Relaxed crystal structures

BaSrNiWO6 (P4/nmm), relaxed in r2SCAN+U:
{"group": "P4/nmm", "origin": 2, "cell": {"a": 5.652, "c": 7.992}, "sites": [["Sr", "2a", 0.75, 0.25, 0], ["Ba", "2b", 0.75, 0.25, 0.5], ["Ni", "2c", 0.25, 0.25, 0.2488], ["W", "2c", 0.25, 0.25, 0.7579], ["O", "8j", 0.5097, 0.5097, 0.2416], ["O", "2c", 0.25, 0.25, 0.5149], ["O", "2c", 0.25, 0.25, 0.9951]]}
